Relaxed point defects in Ag6Ga7O14 (R-3)

Each is one defect in a periodic cell, named by the atoms that it adds and removes. Nearby atoms may have rearranged, and its site needn't be the most stable one. Unless it was free, the lattice is the bulk crystal's, which may come from another functional.

One O vacancy (Ag24Ga28O55), relaxed in r2SCAN:
107
Lattice="0 9.0881 6.1473 7.8705 -4.544 6.1473 7.8705 4.544 -6.1473" pbc="T T T"
Ga 9.106 3.131 -2.947
Ga 6.029 4.18 -2.947
Ga 8.476 6.321 -2.947
O 7.342 3.01 -2.157
O 9.464 4.853 -2.157
O 6.806 5.769 -2.157
O 10.171 1.902 -2.02
O 4.432 3.873 -2.02
O 9.008 7.858 -2.02
Ag 12.966 0.929 -0.015
Ag 5.082 0.965 -0.036
Ag 2.192 1.939 -0.015
Ag 10.117 1.905 0.043
Ag 7.307 2.918 -0.017
Ag 4.461 3.918 0.043
Ag 12.364 3.919 -0.036
Ag 9.56 4.869 -0.017
Ag 6.744 5.845 -0.017
Ag 9.033 7.81 0.043
Ag 6.165 8.748 -0.036
Ag 8.454 10.765 -0.015
O 5.055 0.965 2.032
O 12.377 3.895 2.032
O 6.179 8.771 2.032
O 2.774 -0.972 2.085
O 10.696 -0.948 2.091
O 7.863 0.006 2.07
O 12.996 0.916 2.063
O 2.166 1.919 2.063
O 10.101 1.938 2.086
O 7.276 2.926 2.073
O 15.196 2.888 2.085
O 4.498 3.916 2.086
O 1.701 4.843 2.091
O 9.569 4.838 2.073
O 6.767 5.868 2.073
O 3.944 6.819 2.07
O 11.804 6.807 2.07
O 9.013 7.779 2.086
O 11.214 9.737 2.091
O 8.45 10.797 2.063
O 5.642 11.716 2.085
Ga 8.955 -1.264 3.028
Ga 6.21 -0.323 3.01
Ga 8.388 1.597 3.033
Ga 12.915 5.54 3.01
Ga 5.059 5.569 3.033
Ga 2.298 6.508 3.028
Ga 10.164 6.466 3.033
Ga 4.486 8.415 3.01
Ga 12.358 8.388 3.028
Ga 3.389 0.678 3.056
Ga 11.209 0.684 3.132
Ga 5.579 2.599 3.118
Ga 13.459 2.596 3.056
Ga 10.701 3.532 3.118
Ga 2.858 3.583 3.132
Ga 7.87 4.544 3.064
Ga 7.332 7.501 3.118
Ga 9.544 9.365 3.132
Ga 6.763 10.358 3.056
O 4.482 -0.655 4.037
O 11.843 2.249 4.048
O 3.897 2.251 4.048
O 14.067 4.209 4.037
O 7.872 9.132 4.048
O 5.062 10.078 4.037
O 10.092 -2.579 4.062
O 7.285 -1.635 4.078
O 9.54 0.332 4.1
O 6.704 1.305 4.079
O 8.978 3.226 4.068
O 6.175 4.244 4.068
O 3.388 5.204 4.1
O 11.259 5.153 4.079
O 0.591 6.181 4.062
O 8.458 6.162 4.068
O 13.514 7.126 4.078
O 5.649 7.174 4.079
O 2.813 8.141 4.078
O 10.683 8.096 4.1
O 12.928 10.03 4.062
Ag 7.305 -1.642 6.145
Ag 6.709 1.321 6.142
Ag 9.007 3.231 6.136
Ag 6.165 4.216 6.136
Ag 11.242 5.15 6.142
Ag 8.439 6.185 6.136
Ag 13.51 7.147 6.145
Ag 5.66 7.161 6.142
Ag 2.797 8.127 6.145
Ag 9.56 0.342 6.165
Ag 3.386 5.182 6.165
Ag 10.665 8.109 6.165
O 6.763 1.314 8.211
O 9.009 3.239 8.201
O 6.171 4.21 8.201
O 11.222 5.2 8.211
O 8.431 6.183 8.201
O 5.627 7.118 8.211
Ga 7.871 0.051 9.212
Ga 3.979 6.79 9.212
Ga 11.761 6.791 9.212
Ga 7.328 2.96 9.262
Ga 9.513 4.866 9.262
Ga 6.77 5.805 9.262
O 7.87 4.544 10.224
